Relaxed structures: ZnSe0.625Te0.375/MgS0.25Se0.75 on InP(001)

Each layer is strained to the substrate's lattice, and an alloy is one quasirandom cell.

A superlattice of the two layers (Mg24S6Se35Te7Zn24), relaxed in r2SCAN:
96
Lattice="8.3226 0 0 0 8.3226 0 0 0 34.6617" pbc="T T T"
Zn 0.006 0.074 0.698
Zn 0.024 4.083 0.722
Zn 4.159 0 0.775
Zn 4.147 4.164 0.787
Se 2.054 0.019 2.09
Se 6.272 0.021 2.078
Se 2.058 4.141 2.138
Se 6.272 4.137 2.107
Zn 1.992 6.265 3.438
Zn 6.334 6.26 3.416
Zn 2.071 2.053 3.499
Zn 6.258 2.058 3.491
Se 4.166 2.024 4.859
Se 0 2.051 4.868
Te 4.168 6.267 4.897
Se 8.319 6.293 4.876
Zn 8.322 4.173 6.155
Zn 8.321 0.022 6.327
Zn 4.162 4.028 6.262
Zn 4.163 0.095 6.426
Se 2.048 0.041 7.765
Se 6.274 0.042 7.764
Te 2.047 4.13 7.77
Te 6.276 4.13 7.77
Zn 2.08 6.343 9.189
Zn 6.24 6.345 9.185
Zn 1.977 1.99 9.299
Zn 6.346 1.989 9.296
Te 4.164 2.049 10.768
Se 8.321 2.045 10.778
Te 4.163 6.275 10.777
Te 8.319 6.273 10.766
Zn 8.31 4.066 12.218
Zn 8.322 0.092 12.279
Zn 4.172 4.151 12.324
Zn 4.162 0.011 12.387
Se 2.046 4.133 13.63
Se 2.045 0.033 13.681
Se 6.277 0.034 13.686
Se 6.277 4.126 13.663
Zn 1.99 6.229 14.975
Zn 6.336 6.243 14.99
Zn 2.069 2.1 15.058
Zn 6.257 2.077 15.092
Se 4.149 2.07 16.435
Te 4.154 6.249 16.445
Se 0.01 6.252 16.437
Se 0.014 2.072 16.451
Mg 0.003 4.161 17.925
Mg 0.067 0.002 17.973
Mg 4.092 0.118 18.098
Mg 4.159 4.04 18.054
S 2.042 0.028 19.476
Se 6.278 0.026 19.459
Se 2.041 4.134 19.486
Se 6.281 4.133 19.48
Mg 1.989 2.017 20.948
Mg 6.247 6.247 20.928
Mg 2.071 6.305 20.874
Mg 6.327 2.071 21.001
S 0.01 2.068 22.42
Se 4.145 2.07 22.364
Se 4.145 6.25 22.395
Se 0.012 6.25 22.414
Mg 0.005 4.092 23.837
Mg 4.159 0.015 23.888
Mg 8.321 0.064 23.853
Mg 4.155 4.143 23.874
Se 2.07 0.037 25.363
Se 6.249 0.036 25.364
Se 2.07 4.122 25.362
Se 6.25 4.12 25.364
Mg 2.076 6.242 26.793
Mg 6.245 6.246 26.805
Mg 2.081 2.079 26.918
Mg 6.24 2.069 26.933
S 0.009 2.065 28.278
S 4.15 2.065 28.281
Se 0.007 6.257 28.29
Se 4.152 6.258 28.294
Mg 0.059 0.068 29.732
Mg 4.1 0.075 29.745
Mg 0.003 4.094 29.67
Mg 4.157 4.089 29.682
S 2.072 0.036 31.166
Se 6.248 0.035 31.168
Se 2.074 4.128 31.167
Se 6.248 4.126 31.162
Mg 2.076 6.304 32.547
Mg 2.024 2.022 32.64
Mg 6.247 6.24 32.612
Mg 6.3 2.083 32.704
S 0.019 2.08 34.076
Se 4.145 2.081 34.096
Se 0.019 6.24 34.081
Se 4.144 6.245 34.081
